Relaxed structures from a DFT study of a free-standing (110) film of 8 cation layers cut from rutile (P42/mnm) SnO2; bare

They can include metastable forms, forms that only their symmetry keeps from distorting, and reference structures, such as a clean host or a free molecule. Many lattices were held, and may come from another functional. Learned potentials proposed many of the starting structures, and made any amorphous part.

A film (32 O and 16 Sn atoms), relaxed in r2SCAN+rVV10:
48
Lattice="3.2005 0 0 0 6.7145 0 0 0 40.3" pbc="T T F"
O 3.2 3.317 7.022
Sn 1.599 3.318 8.189
O 1.599 1.207 8.259
O 1.599 5.428 8.261
Sn 3.2 6.675 8.527
O 3.2 3.318 9.644
O 3.2 6.679 10.513
Sn 3.2 3.322 11.675
O 1.6 4.64 11.747
O 1.6 2.005 11.753
Sn 1.6 6.679 11.844
O 3.2 6.679 13.111
O 3.2 3.333 13.763
O 1.599 1.279 15.122
Sn 1.599 3.334 15.067
O 1.6 5.389 15.131
Sn 3.2 6.692 15.163
O 3.2 3.334 16.386
O 3.2 6.706 17.201
Sn 3.2 3.35 18.438
O 1.599 2.045 18.469
O 1.599 4.655 18.456
Sn 1.599 6.707 18.506
O 3.2 6.708 19.804
O 3.2 3.367 20.497
O 1.6 1.315 21.832
Sn 1.599 3.368 21.795
O 1.599 5.42 21.844
Sn 3.2 0.011 21.863
O 3.2 3.369 23.1
O 3.2 0.025 23.915
Sn 3.2 3.382 25.138
Sn 1.6 0.025 25.233
O 1.6 2.08 25.178
O 1.6 4.685 25.169
O 3.2 0.027 26.538
O 3.2 3.395 27.189
O 1.6 1.355 28.547
Sn 1.6 3.395 28.457
Sn 0 0.038 28.625
O 1.6 5.435 28.553
O 0 3.396 29.787
O 0 0.043 30.657
Sn 0 3.4 31.773
O 1.601 2.154 32.042
O 1.601 4.647 32.039
Sn 1.601 0.044 32.111
O 0 0.044 33.278
